Relaxed structures from a DFT study of these cases:
- tetrakis(dimethylamido)molybdenum adsorbed on a full inhibitor layer of bis(dimethylamino)dimethylsilane (bound by SiMe2(NMe2)2 + H* → SiC4H12N* + C2H7N; 1.8 per nm²) on amorphous Al2O3 with 7.2 OH per nm²
- the reaction O-H* + Mo(NMe2)4 → O-Mo(NMe2)3* + HNMe2 (Mo(NMe2)4 = tetrakis(dimethylamido)molybdenum) at a full inhibitor layer of bis(dimethylamino)dimethylsilane (bound by SiMe2(NMe2)2 + H* → SiC4H12N* + C2H7N; 1.8 per nm²) on amorphous Al2O3 with 7.2 OH per nm²
- the reaction O-[C4H12NSi]* + Mo(NMe2)4 → O-Mo(NMe2)3* + [C4H12NSi]NMe2 (Mo(NMe2)4 = tetrakis(dimethylamido)molybdenum) at a full inhibitor layer of bis(dimethylamino)dimethylsilane (bound by SiMe2(NMe2)2 + H* → SiC4H12N* + C2H7N; 1.8 per nm²) on amorphous Al2O3 with 7.2 OH per nm²
- tetrakis(dimethylamido)molybdenum adsorbed on a full inhibitor layer of bis(dimethylamino)dimethylsilane (bound by SiMe2(NMe2)2 + H* → SiC4H12N* + C2H7N; 1.8 per nm²), less one molecule per cell, on amorphous Al2O3 with 7.2 OH per nm²
- the reaction O-H* + Mo(NMe2)4 → O-Mo(NMe2)3* + HNMe2 (Mo(NMe2)4 = tetrakis(dimethylamido)molybdenum) at a full inhibitor layer of bis(dimethylamino)dimethylsilane (bound by SiMe2(NMe2)2 + H* → SiC4H12N* + C2H7N; 1.8 per nm²), less one molecule per cell, on amorphous Al2O3 with 7.2 OH per nm²
- the reaction O-[C4H12NSi]* + Mo(NMe2)4 → O-Mo(NMe2)3* + [C4H12NSi]NMe2 (Mo(NMe2)4 = tetrakis(dimethylamido)molybdenum) at a full inhibitor layer of bis(dimethylamino)dimethylsilane (bound by SiMe2(NMe2)2 + H* → SiC4H12N* + C2H7N; 1.8 per nm²), less one molecule per cell, on amorphous Al2O3 with 7.2 OH per nm²

They can include metastable forms and reference structures, such as a clean host or a free molecule. Learned potentials proposed many of the starting structures, and made any amorphous part.

A slab (Al36C12H49MoN5O61Si), relaxed in r2SCAN+rVV10 with the first 52 atoms held:
165
Lattice="10.3634 0 0 -0.0736 10.699 0 0 0 30" pbc="T T F"
H 0.559 4.656 6
H 9.607 0.713 6.199
H 5.632 10.403 6.731
O 0.467 5.129 6.829
O 9.748 10.666 6.761
H 9.216 6.821 7.071
O 5.081 10.394 7.52
H 5.85 3.325 7.611
H 1.074 0.032 7.696
O 8.667 6.339 7.703
O 9.895 2.857 7.856
O 7.309 9.059 7.923
O 7.394 1.112 8.008
O 5.21 2.731 8.013
O 2.407 3.369 8.13
Al 9.449 4.684 8.081
Al 1.776 5.05 8.104
O 2.843 6.349 8.106
Al 8.641 10.293 8.097
O 1.708 0.529 8.281
Al 1.059 2.227 8.485
Al 5.694 1.061 8.626
O 7.882 4.029 8.639
O 9.609 8.793 8.656
Al 8.473 2.212 8.85
Al 5.698 9.097 8.78
Al 8.071 7.672 8.858
O 3.776 9.044 9.201
Al 3.864 3.176 9.336
O 0.419 4.942 9.326
O 9.387 0.712 9.424
Al 3.141 7.388 9.432
O 4.031 1.361 9.509
O 6.329 7.542 9.528
Al 2.936 10.63 9.5
O 5.972 10.427 9.972
Al 6.879 4.149 10.114
O 0.801 2.328 10.245
O 5.134 4.168 10.174
Al 10.305 8.272 10.16
O 1.593 7.613 10.329
O 9.011 7.104 10.36
O 7.605 2.534 10.503
O 2.728 4.054 10.619
Al 0.226 0.58 10.739
O 4.096 6.629 10.674
Al 0.954 4.024 10.781
O 1.936 10.629 10.955
O 7.274 5.504 11.122
Al 5.875 6.843 11.183
O 9.971 9.604 11.252
Al 4.009 4.947 11.604
Al 5.946 10.109 11.644
Al 8.875 5.943 11.701
O 10.04 4.558 11.933
Al 8.049 1.804 12.065
Al 1.978 7.286 12.097
O 9.771 1.32 12.219
O 6.391 8.405 12.18
O 4.42 10.522 12.454
O 6.991 0.507 12.562
O 2.471 5.661 12.569
O 5.237 5.961 12.624
O 4.541 3.537 12.722
O 0.264 7.51 12.734
Al 2.577 10.38 12.716
Al 10.061 9.194 12.919
O 2.757 8.521 13.073
O 7.677 3.096 13.185
O 2.327 1.448 13.306
O 8.657 6.032 13.492
O 0.898 10.239 13.55
Al 0.451 1.236 13.702
Al 6.035 3.343 13.724
Al 3.514 2.603 13.806
Al 9.614 4.4 13.781
Al 7.018 8.413 13.871
Al 5.237 0.174 14.047
O 8.725 8.936 14.041
O 0.298 2.951 14.279
Al 2.298 5.364 14.317
Al 5.157 6.104 14.332
O 5.094 1.887 14.48
O 0.571 5.475 14.52
Al 10.009 6.98 14.455
H 1.199 3.292 14.602
O 6.457 9.882 14.74
O 2.698 3.757 14.8
O 3.659 10.096 14.827
O 6.011 4.655 14.905
O 3.521 6.586 14.881
O 6.5 7.094 14.892
O 9.496 0.928 14.972
Al 2.852 8.348 14.962
O 1.009 8.016 15.222
O 8.633 4.141 15.302
Al 8.103 10.459 15.335
Al 7.561 5.574 15.544
H 3.448 10.586 15.705
Al 8.909 2.462 15.771
H 6.501 1.627 15.939
O 8.945 6.815 15.943
O 7.426 1.381 16.062
H 0.92 8.046 16.184
H 8.695 7.686 16.327
H 1.622 1.681 16.398
H 1.085 10.677 16.619
H 0.787 4.246 16.66
O 8.515 9.437 16.712
O 2.999 8.484 16.762
C 1.728 0.806 17.048
H 3.757 2.453 16.963
N 3.141 0.457 17.184
H 5.276 4.261 17.219
H 2.009 5.419 17.187
H 5.475 6.611 17.296
O 9.431 2.856 17.407
H 6.688 3.206 17.388
C 1.344 4.604 17.514
N 7.128 5.279 17.465
H 5.823 9.61 17.518
C 3.915 1.608 17.639
H 8.19 9.69 17.576
H 4.979 1.371 17.652
C 6.234 4.133 17.733
H 6.994 7.377 17.764
H 1.99 3.797 17.89
C 6.387 6.483 17.894
Si 3.374 9.554 17.898
H 1.278 1.074 18.017
H 9.627 2.147 18.02
C 5.171 9.544 18.394
N 0.446 5.101 18.536
H 3.626 1.932 18.652
H 9.718 7.639 18.743
H 6.041 4.039 18.81
Mo 8.894 4.816 18.756
H 7.762 1.854 18.884
H 6.077 6.41 18.941
H 5.394 8.607 18.906
H 5.413 10.358 19.082
H 1.857 6.513 19.213
H 1.257 9.271 19.175
H 8.253 8.369 19.443
C 2.316 9.367 19.424
C 1.244 5.691 19.606
C 9.072 7.657 19.621
C 8.245 1.993 19.85
H 9.116 1.312 19.915
N 8.545 6.323 19.893
H 1.933 4.943 20.026
H 2.603 8.484 19.999
N 8.59 3.388 20.077
H 2.426 10.237 20.079
H 0.624 6.069 20.416
H 9.647 8.037 20.478
H 7.544 1.657 20.627
H 6.857 7.144 20.876
C 7.628 6.377 21.025
H 7.142 5.412 21.164
C 9.03 3.539 21.459
H 9.386 4.55 21.648
H 9.854 2.846 21.686
H 8.163 6.64 21.948
H 8.22 3.317 22.17

A slab (Al36C4H25NO61Si), relaxed in r2SCAN+rVV10 with the first 52 atoms held:
128
Lattice="10.3634 0 0 -0.0736 10.699 0 0 0 27.5" pbc="T T F"
H 0.559 4.656 6
H 9.607 0.713 6.199
H 5.632 10.403 6.731
O 0.467 5.129 6.829
O 9.748 10.666 6.761
H 9.216 6.821 7.071
O 5.081 10.394 7.52
H 5.85 3.325 7.611
H 1.074 0.032 7.696
O 8.667 6.339 7.703
O 9.895 2.857 7.856
O 7.309 9.059 7.923
O 7.394 1.112 8.008
O 5.21 2.731 8.013
O 2.407 3.369 8.13
Al 9.449 4.684 8.081
Al 1.776 5.05 8.104
O 2.843 6.349 8.106
Al 8.641 10.293 8.097
O 1.708 0.529 8.281
Al 1.059 2.227 8.485
Al 5.694 1.061 8.626
O 7.882 4.029 8.639
O 9.609 8.793 8.656
Al 8.473 2.212 8.85
Al 5.698 9.097 8.78
Al 8.071 7.672 8.858
O 3.776 9.044 9.201
Al 3.864 3.176 9.336
O 0.419 4.942 9.326
O 9.387 0.712 9.424
Al 3.141 7.388 9.432
O 4.031 1.361 9.509
O 6.329 7.542 9.528
Al 2.936 10.63 9.5
O 5.972 10.427 9.972
Al 6.879 4.149 10.114
O 0.801 2.328 10.245
O 5.134 4.168 10.174
Al 10.305 8.272 10.16
O 1.593 7.613 10.329
O 9.011 7.104 10.36
O 7.605 2.534 10.503
O 2.728 4.054 10.619
Al 0.226 0.58 10.739
O 4.096 6.629 10.674
Al 0.954 4.024 10.781
O 1.936 10.629 10.955
O 7.274 5.504 11.122
Al 5.875 6.843 11.183
O 9.971 9.604 11.252
Al 4.009 4.947 11.604
Al 5.905 10.125 11.642
Al 8.89 5.931 11.697
O 10.053 4.544 11.954
Al 8.027 1.814 12.082
Al 1.985 7.268 12.088
O 9.758 1.337 12.214
O 6.369 8.442 12.187
O 4.395 10.535 12.483
O 6.928 0.537 12.565
O 2.474 5.648 12.573
O 5.239 5.962 12.62
O 0.257 7.431 12.669
Al 2.558 10.385 12.698
O 4.517 3.557 12.76
Al 10.085 9.133 12.9
O 2.733 8.53 13.067
O 7.634 3.116 13.177
O 2.308 1.428 13.326
O 8.607 5.933 13.507
O 0.882 10.221 13.533
Al 0.412 1.203 13.713
Al 3.487 2.596 13.826
Al 6.012 3.328 13.768
Al 9.673 4.36 13.81
Al 7.05 8.496 13.863
O 8.801 8.653 13.979
Al 5.285 0.209 14.054
Al 2.266 5.366 14.326
Al 5.121 6.137 14.324
O 0.297 2.91 14.362
O 5.066 1.903 14.503
O 0.542 5.507 14.525
Al 9.956 7.035 14.452
H 1.23 3.253 14.686
O 2.633 3.746 14.8
O 6.483 7.14 14.808
O 6.572 9.978 14.769
O 9.431 0.896 14.937
O 6.041 4.706 14.914
O 3.494 6.586 14.875
O 3.805 10.008 14.9
Al 2.825 8.349 14.957
Al 7.638 5.624 15.091
O 0.967 8.037 15.174
O 8.644 4.13 15.333
Al 8.037 10.631 15.59
Al 9.157 2.507 15.849
H 3.762 10.391 15.845
O 8.85 6.742 15.931
H 0.884 8.151 16.131
O 7.589 1.536 16.311
H 8.568 7.593 16.325
H 6.741 1.837 16.639
H 2.479 1.802 16.735
O 2.854 8.442 16.742
O 8.497 9.423 16.762
H 1.65 0.241 16.895
C 2.398 0.898 17.348
O 10.11 2.605 17.274
H 5.904 8.8 17.338
N 3.69 0.211 17.437
H 4.766 2.011 17.389
H 8.238 9.523 17.678
H 10.157 1.867 17.879
H 5.675 0.602 18.005
C 4.702 1.098 17.994
Si 3.547 9.213 17.964
C 5.301 8.648 18.238
H 2.03 1.214 18.334
H 5.293 7.574 18.442
H 4.475 1.408 19.024
H 5.792 9.138 19.083
H 1.496 9.361 19.341
C 2.531 9.055 19.516
H 2.511 8.018 19.858
H 2.929 9.666 20.329

A slab (Al36C4H25NO61Si), relaxed in r2SCAN+rVV10 with the first 52 atoms held:
128
Lattice="10.3634 0 0 -0.0736 10.699 0 0 0 27.5" pbc="T T F"
H 0.559 4.656 6
H 9.607 0.713 6.199
H 5.632 10.403 6.731
O 0.467 5.129 6.829
O 9.748 10.666 6.761
H 9.216 6.821 7.071
O 5.081 10.394 7.52
H 5.85 3.325 7.611
H 1.074 0.032 7.696
O 8.667 6.339 7.703
O 9.895 2.857 7.856
O 7.309 9.059 7.923
O 7.394 1.112 8.008
O 5.21 2.731 8.013
O 2.407 3.369 8.13
Al 9.449 4.684 8.081
Al 1.776 5.05 8.104
O 2.843 6.349 8.106
Al 8.641 10.293 8.097
O 1.708 0.529 8.281
Al 1.059 2.227 8.485
Al 5.694 1.061 8.626
O 7.882 4.029 8.639
O 9.609 8.793 8.656
Al 8.473 2.212 8.85
Al 5.698 9.097 8.78
Al 8.071 7.672 8.858
O 3.776 9.044 9.201
Al 3.864 3.176 9.336
O 0.419 4.942 9.326
O 9.387 0.712 9.424
Al 3.141 7.388 9.432
O 4.031 1.361 9.509
O 6.329 7.542 9.528
Al 2.936 10.63 9.5
O 5.972 10.427 9.972
Al 6.879 4.149 10.114
O 0.801 2.328 10.245
O 5.134 4.168 10.174
Al 10.305 8.272 10.16
O 1.593 7.613 10.329
O 9.011 7.104 10.36
O 7.605 2.534 10.503
O 2.728 4.054 10.619
Al 0.226 0.58 10.739
O 4.096 6.629 10.674
Al 0.954 4.024 10.781
O 1.936 10.629 10.955
O 7.274 5.504 11.122
Al 5.875 6.843 11.183
O 9.971 9.604 11.252
Al 4.009 4.947 11.604
Al 5.903 10.123 11.641
Al 8.89 5.932 11.697
O 10.053 4.545 11.954
Al 8.024 1.814 12.082
Al 1.983 7.268 12.088
O 9.755 1.333 12.216
O 6.371 8.44 12.186
O 4.395 10.534 12.481
O 6.927 0.534 12.566
O 2.473 5.649 12.573
O 5.238 5.964 12.621
O 0.255 7.432 12.671
Al 2.558 10.386 12.699
O 4.516 3.558 12.759
Al 10.083 9.135 12.901
O 2.73 8.53 13.067
O 7.63 3.116 13.176
O 2.306 1.429 13.324
O 8.608 5.934 13.506
O 0.88 10.222 13.536
Al 0.41 1.205 13.713
Al 3.486 2.596 13.824
Al 6.009 3.329 13.769
Al 9.674 4.36 13.808
Al 7.048 8.498 13.864
O 8.798 8.658 13.98
Al 5.285 0.21 14.051
Al 2.267 5.366 14.325
Al 5.12 6.138 14.324
O 0.298 2.911 14.362
O 5.063 1.903 14.5
O 0.543 5.506 14.527
Al 9.959 7.034 14.455
H 1.229 3.253 14.685
O 2.635 3.747 14.801
O 6.483 7.14 14.809
O 6.567 9.976 14.773
O 9.423 0.903 14.938
O 6.039 4.706 14.914
O 3.494 6.586 14.871
O 3.797 10.013 14.894
Al 2.828 8.35 14.956
Al 7.638 5.624 15.087
O 0.969 8.036 15.179
O 8.642 4.131 15.33
Al 8.035 10.626 15.592
H 3.743 10.404 15.836
Al 9.145 2.508 15.853
O 8.851 6.739 15.931
H 0.889 8.14 16.138
O 7.582 1.529 16.315
H 8.569 7.592 16.323
H 2.391 1.782 16.667
H 6.742 1.824 16.669
O 2.866 8.439 16.744
H 1.603 0.199 16.832
O 8.498 9.415 16.76
C 2.325 0.883 17.288
H 4.692 2.046 17.318
O 10.091 2.621 17.282
N 3.634 0.235 17.409
H 5.897 8.865 17.377
H 8.256 9.521 17.681
H 10.117 1.892 17.898
C 4.608 1.163 17.966
Si 3.524 9.243 17.962
H 5.583 0.682 18.051
H 1.934 1.202 18.263
C 5.286 8.722 18.273
H 5.295 7.653 18.504
H 4.322 1.523 18.965
H 5.756 9.241 19.112
H 1.452 9.37 19.308
C 2.489 9.085 19.502
H 2.482 8.053 19.859
H 2.864 9.715 20.313

A slab (Al36C12H49MoN5O61Si), relaxed in r2SCAN+rVV10 with the first 52 atoms held:
165
Lattice="10.3634 0 0 -0.0736 10.699 0 0 0 30" pbc="T T F"
H 0.559 4.656 6
H 9.607 0.713 6.199
H 5.632 10.403 6.731
O 0.467 5.129 6.829
O 9.748 10.666 6.761
H 9.216 6.821 7.071
O 5.081 10.394 7.52
H 5.85 3.325 7.611
H 1.074 0.032 7.696
O 8.667 6.339 7.703
O 9.895 2.857 7.856
O 7.309 9.059 7.923
O 7.394 1.112 8.008
O 5.21 2.731 8.013
O 2.407 3.369 8.13
Al 9.449 4.684 8.081
Al 1.776 5.05 8.104
O 2.843 6.349 8.106
Al 8.641 10.293 8.097
O 1.708 0.529 8.281
Al 1.059 2.227 8.485
Al 5.694 1.061 8.626
O 7.882 4.029 8.639
O 9.609 8.793 8.656
Al 8.473 2.212 8.85
Al 5.698 9.097 8.78
Al 8.071 7.672 8.858
O 3.776 9.044 9.201
Al 3.864 3.176 9.336
O 0.419 4.942 9.326
O 9.387 0.712 9.424
Al 3.141 7.388 9.432
O 4.031 1.361 9.509
O 6.329 7.542 9.528
Al 2.936 10.63 9.5
O 5.972 10.427 9.972
Al 6.879 4.149 10.114
O 0.801 2.328 10.245
O 5.134 4.168 10.174
Al 10.305 8.272 10.16
O 1.593 7.613 10.329
O 9.011 7.104 10.36
O 7.605 2.534 10.503
O 2.728 4.054 10.619
Al 0.226 0.58 10.739
O 4.096 6.629 10.674
Al 0.954 4.024 10.781
O 1.936 10.629 10.955
O 7.274 5.504 11.122
Al 5.875 6.843 11.183
O 9.971 9.604 11.252
Al 4.009 4.947 11.604
Al 5.927 10.097 11.632
Al 8.881 5.956 11.722
O 10.037 4.552 11.943
Al 8.031 1.807 12.068
Al 1.982 7.272 12.09
O 9.752 1.313 12.226
O 6.403 8.42 12.193
O 4.407 10.519 12.437
O 6.919 0.54 12.565
O 2.484 5.655 12.569
O 5.23 5.974 12.619
O 4.527 3.532 12.702
O 0.272 7.437 12.694
Al 2.574 10.372 12.714
Al 10.089 9.12 12.908
O 2.739 8.52 13.077
O 7.661 3.108 13.169
O 2.305 1.428 13.322
O 8.617 5.992 13.528
O 0.881 10.212 13.557
Al 0.423 1.205 13.711
Al 6.02 3.352 13.709
Al 3.503 2.595 13.786
Al 9.59 4.391 13.786
Al 7.068 8.432 13.88
Al 5.315 0.218 13.988
O 8.818 8.665 14.036
O 0.262 2.923 14.334
Al 2.273 5.375 14.309
Al 5.14 6.141 14.321
O 5.088 1.904 14.467
O 0.546 5.47 14.521
Al 9.936 6.985 14.508
H 1.183 3.277 14.609
O 6.554 9.944 14.728
O 2.663 3.751 14.761
O 3.743 10.074 14.81
O 5.976 4.679 14.861
O 3.505 6.604 14.892
O 6.494 7.125 14.882
O 9.468 0.911 14.998
Al 2.848 8.367 14.973
O 1.016 7.983 15.236
O 8.584 4.12 15.296
Al 7.524 5.584 15.485
Al 8.035 10.59 15.535
H 3.525 10.61 15.646
Al 9.044 2.509 15.801
O 9.006 6.637 16.109
H 0.963 7.964 16.2
O 7.529 1.479 16.253
H 6.628 1.799 16.338
H 1.6 1.699 16.37
H 8.691 8.589 16.37
H 1.171 10.659 16.513
H 1.262 4.402 16.604
O 2.956 8.57 16.802
O 8.448 9.444 16.76
H 3.69 2.576 16.921
H 5.747 3.743 16.906
C 1.754 0.805 16.982
N 3.183 0.547 17.123
H 2.589 5.498 17.082
H 5.119 6.273 17.205
H 5.924 9.521 17.182
O 9.731 3.09 17.309
C 1.777 4.848 17.443
N 7.045 5.357 17.373
H 6.463 7.375 17.471
C 3.87 1.739 17.601
H 4.944 1.565 17.654
C 6.448 4.056 17.687
C 6.081 6.391 17.732
H 7.223 3.301 17.814
Si 3.515 9.67 17.839
Mo 9.294 5.65 17.896
H 1.272 0.998 17.955
H 10.047 2.545 18.028
H 2.253 4.048 18.028
H 8.383 8.138 18.099
H 0.479 8.392 18.083
C 5.355 9.648 18.102
N 0.848 5.613 18.251
H 3.53 2.04 18.606
H 5.877 4.099 18.622
H 5.71 10.55 18.607
H 5.831 6.375 18.806
N 8.972 7.666 18.795
H 5.6 8.811 18.759
C 10.145 8.563 18.899
H 9.813 9.603 18.865
H 2.233 6.951 19.1
C 1.574 6.13 19.401
N 9.02 4.728 19.635
C 2.78 9.676 19.563
H 1.738 9.991 19.596
H 0.557 3.811 19.726
H 2.214 5.35 19.836
H 0.294 8.371 19.836
H 7.015 5.268 19.968
H 7.263 7.293 19.974
C 8.241 7.752 20.071
H 2.866 8.723 20.087
H 3.357 10.409 20.138
H 0.888 6.475 20.174
H 9.571 2.809 20.299
C 9.978 3.832 20.265
H 7.412 3.603 20.408
C 7.786 4.635 20.39
H 8.112 8.801 20.357
H 8.806 7.235 20.846
H 10.168 4.124 21.307
H 7.955 4.932 21.435

A slab (Al36C12H49MoN5O61Si, net moment 2 μB), relaxed in r2SCAN+rVV10 with the first 52 atoms held:
165
Lattice="10.3634 0 0 -0.0736 10.699 0 0 0 30" pbc="T T F"
H 0.559 4.656 6
H 9.607 0.713 6.199
H 5.632 10.403 6.731
O 0.467 5.129 6.829
O 9.748 10.666 6.761
H 9.216 6.821 7.071
O 5.081 10.394 7.52
H 5.85 3.325 7.611
H 1.074 0.032 7.696
O 8.667 6.339 7.703
O 9.895 2.857 7.856
O 7.309 9.059 7.923
O 7.394 1.112 8.008
O 5.21 2.731 8.013
O 2.407 3.369 8.13
Al 9.449 4.684 8.081
Al 1.776 5.05 8.104
O 2.843 6.349 8.106
Al 8.641 10.293 8.097
O 1.708 0.529 8.281
Al 1.059 2.227 8.485
Al 5.694 1.061 8.626
O 7.882 4.029 8.639
O 9.609 8.793 8.656
Al 8.473 2.212 8.85
Al 5.698 9.097 8.78
Al 8.071 7.672 8.858
O 3.776 9.044 9.201
Al 3.864 3.176 9.336
O 0.419 4.942 9.326
O 9.387 0.712 9.424
Al 3.141 7.388 9.432
O 4.031 1.361 9.509
O 6.329 7.542 9.528
Al 2.936 10.63 9.5
O 5.972 10.427 9.972
Al 6.879 4.149 10.114
O 0.801 2.328 10.245
O 5.134 4.168 10.174
Al 10.305 8.272 10.16
O 1.593 7.613 10.329
O 9.011 7.104 10.36
O 7.605 2.534 10.503
O 2.728 4.054 10.619
Al 0.226 0.58 10.739
O 4.096 6.629 10.674
Al 0.954 4.024 10.781
O 1.936 10.629 10.955
O 7.274 5.504 11.122
Al 5.875 6.843 11.183
O 9.971 9.604 11.252
Al 4.009 4.947 11.604
Al 5.919 10.093 11.632
Al 8.88 5.96 11.72
O 10.037 4.551 11.94
Al 8.02 1.8 12.066
Al 1.978 7.272 12.091
O 9.748 1.315 12.23
O 6.398 8.422 12.198
O 4.406 10.526 12.443
O 6.915 0.528 12.57
O 2.485 5.655 12.568
O 5.232 5.972 12.619
O 4.512 3.541 12.719
O 0.271 7.435 12.692
Al 2.575 10.376 12.713
Al 10.093 9.115 12.91
O 7.629 3.1 13.149
O 2.742 8.522 13.074
O 2.303 1.435 13.33
O 8.618 6.001 13.517
O 0.883 10.215 13.551
Al 0.425 1.206 13.711
Al 6.011 3.367 13.72
Al 3.498 2.599 13.806
Al 9.598 4.406 13.775
Al 7.071 8.448 13.885
Al 5.332 0.229 13.989
O 8.817 8.685 14.041
O 0.256 2.925 14.345
Al 2.279 5.375 14.306
Al 5.145 6.15 14.32
O 5.087 1.91 14.479
O 0.553 5.47 14.513
Al 9.926 6.979 14.538
H 1.176 3.282 14.628
O 6.567 9.958 14.749
O 2.653 3.753 14.787
O 3.752 10.074 14.811
O 5.974 4.693 14.877
O 3.507 6.606 14.889
O 6.494 7.137 14.88
O 9.49 0.911 15.023
Al 2.846 8.366 14.965
O 8.553 4.108 15.242
O 1.011 7.996 15.223
Al 7.551 5.603 15.473
H 3.526 10.605 15.641
Al 8.066 10.569 15.562
Al 9.049 2.528 15.771
O 9.004 6.615 16.097
H 0.923 8.079 16.18
O 7.57 1.475 16.29
H 1.576 1.694 16.373
H 6.663 1.783 16.365
H 8.678 8.542 16.419
H 1.142 10.656 16.516
H 1.308 4.66 16.596
O 2.945 8.569 16.792
O 8.471 9.419 16.789
H 3.654 2.574 16.945
H 5.68 3.793 16.943
C 1.722 0.801 16.991
N 3.148 0.545 17.145
H 2.502 5.839 17.205
H 5.17 6.305 17.184
H 5.899 9.548 17.2
O 9.701 3.247 17.277
N 7.059 5.338 17.394
C 1.795 5.045 17.485
H 6.528 7.381 17.454
C 3.828 1.739 17.629
H 4.902 1.568 17.695
C 6.404 4.064 17.717
C 6.12 6.41 17.726
H 7.143 3.271 17.826
Si 3.485 9.663 17.843
H 2.379 4.228 17.934
H 1.226 0.994 17.959
H 10.063 2.724 17.994
Mo 9.235 5.453 18.004
H 8.349 7.975 18.124
H 0.44 8.138 18.094
C 5.323 9.649 18.121
N 0.801 5.54 18.412
H 3.475 2.042 18.63
H 5.859 4.134 18.665
H 5.671 10.539 18.651
H 5.854 6.409 18.795
N 8.912 7.519 18.848
H 5.571 8.796 18.756
C 10.128 8.361 18.916
H 9.84 9.412 18.868
H 2.092 6.745 19.567
C 2.72 9.616 19.551
H 1.666 9.887 19.567
H 0.296 3.407 19.736
N 8.847 4.478 19.721
C 1.416 5.888 19.672
H 0.282 8.158 19.848
H 9.206 2.399 19.981
H 2.027 5.048 20.034
H 7.188 7.293 20.048
C 8.19 7.7 20.12
H 2.833 8.652 20.051
C 9.667 3.38 20.19
H 6.967 5.3 20.173
H 3.253 10.354 20.16
H 0.663 6.112 20.428
H 8.115 8.767 20.356
H 7.157 3.611 20.633
C 7.678 4.578 20.562
H 8.729 7.193 20.92
H 9.802 3.433 21.28
H 7.944 4.871 21.591

A slab (Al36C10H42MoN4O61Si), relaxed in r2SCAN+rVV10 with the first 52 atoms held:
155
Lattice="10.3634 0 0 -0.0736 10.699 0 0 0 30" pbc="T T F"
H 0.559 4.656 6
H 9.607 0.713 6.199
H 5.632 10.403 6.731
O 0.467 5.129 6.829
O 9.748 10.666 6.761
H 9.216 6.821 7.071
O 5.081 10.394 7.52
H 5.85 3.325 7.611
H 1.074 0.032 7.696
O 8.667 6.339 7.703
O 9.895 2.857 7.856
O 7.309 9.059 7.923
O 7.394 1.112 8.008
O 5.21 2.731 8.013
O 2.407 3.369 8.13
Al 9.449 4.684 8.081
Al 1.776 5.05 8.104
O 2.843 6.349 8.106
Al 8.641 10.293 8.097
O 1.708 0.529 8.281
Al 1.059 2.227 8.485
Al 5.694 1.061 8.626
O 7.882 4.029 8.639
O 9.609 8.793 8.656
Al 8.473 2.212 8.85
Al 5.698 9.097 8.78
Al 8.071 7.672 8.858
O 3.776 9.044 9.201
Al 3.864 3.176 9.336
O 0.419 4.942 9.326
O 9.387 0.712 9.424
Al 3.141 7.388 9.432
O 4.031 1.361 9.509
O 6.329 7.542 9.528
Al 2.936 10.63 9.5
O 5.972 10.427 9.972
Al 6.879 4.149 10.114
O 0.801 2.328 10.245
O 5.134 4.168 10.174
Al 10.305 8.272 10.16
O 1.593 7.613 10.329
O 9.011 7.104 10.36
O 7.605 2.534 10.503
O 2.728 4.054 10.619
Al 0.226 0.58 10.739
O 4.096 6.629 10.674
Al 0.954 4.024 10.781
O 1.936 10.629 10.955
O 7.274 5.504 11.122
Al 5.875 6.843 11.183
O 9.971 9.604 11.252
Al 4.009 4.947 11.604
Al 5.932 10.119 11.64
Al 8.882 5.961 11.713
O 10.02 4.539 11.932
Al 8.053 1.813 12.074
Al 1.969 7.261 12.092
O 9.771 1.321 12.217
O 6.389 8.426 12.179
O 4.413 10.524 12.455
O 6.939 0.56 12.554
O 2.459 5.635 12.563
O 5.229 5.959 12.613
O 4.526 3.535 12.742
O 0.238 7.424 12.676
Al 2.582 10.35 12.73
Al 10.072 9.12 12.9
O 2.749 8.493 13.074
O 2.293 1.428 13.323
O 7.731 3.088 13.268
O 8.571 5.962 13.507
O 0.893 10.18 13.547
Al 0.44 1.173 13.696
Al 6.029 3.333 13.746
Al 3.484 2.594 13.818
Al 9.551 4.383 13.76
Al 7.037 8.44 13.867
Al 5.264 0.194 14.039
O 8.783 8.698 14.007
Al 2.234 5.35 14.305
Al 5.106 6.112 14.315
O 0.198 2.894 14.355
O 5.082 1.897 14.496
O 0.504 5.438 14.496
Al 9.931 7 14.491
H 1.12 3.261 14.659
O 6.533 9.938 14.732
O 2.589 3.722 14.79
O 3.669 10.096 14.798
O 9.468 0.835 14.932
O 5.997 4.677 14.88
O 3.479 6.539 14.884
O 6.425 7.143 14.855
Al 2.834 8.323 14.988
O 1.042 7.904 15.245
O 8.616 4.162 15.4
Al 7.516 5.688 15.403
Al 8.071 10.499 15.531
Al 9.036 2.436 15.645
H 3.454 10.594 15.669
O 8.944 6.704 15.969
H 0.989 7.456 16.141
O 7.542 1.46 16.178
H 6.619 1.731 16.203
H 1.453 1.432 16.398
H 8.72 8.567 16.599
H 1.166 10.374 16.588
O 3.132 8.482 16.765
O 8.51 9.484 16.835
C 1.683 0.57 17.031
H 3.442 2.515 16.984
N 3.133 0.44 17.162
O 9.797 2.924 17.214
H 6.003 9.523 17.177
H 1.697 4.532 17.326
Mo 9.475 5.041 17.317
N 7.3 5.394 17.332
H 7.019 3.305 17.447
H 5.529 4.256 17.469
H 2.699 5.97 17.483
N 0.628 6.337 17.49
H 5.714 6.769 17.5
H 4.798 1.621 17.685
C 3.71 1.689 17.65
H 7.314 7.468 17.746
C 6.57 4.224 17.816
C 1.769 5.505 17.838
Si 3.599 9.58 17.846
C 6.705 6.587 17.941
H 1.193 0.743 18.002
H 9.773 2.36 17.994
C 5.435 9.676 18.093
H 9.798 7.898 18.227
H 1.17 8.205 18.246
C 0.409 7.442 18.407
H 5.76 10.614 18.549
H 3.355 1.942 18.662
H 5.738 8.886 18.783
H 6.569 4.181 18.911
H 1.842 5.329 18.92
H 6.557 6.472 19.019
N 9.481 4.678 19.247
H 0.665 3.221 19.261
H 0.455 7.107 19.454
C 2.864 9.399 19.56
H 1.812 9.674 19.638
H 8.296 6.299 19.848
C 10.244 3.62 19.905
H 2.966 8.377 19.934
H 9.594 2.792 20.235
H 3.43 10.049 20.235
C 8.696 5.375 20.252
H 7.867 4.76 20.637
H 0.372 4.002 20.807
H 9.324 5.633 21.114
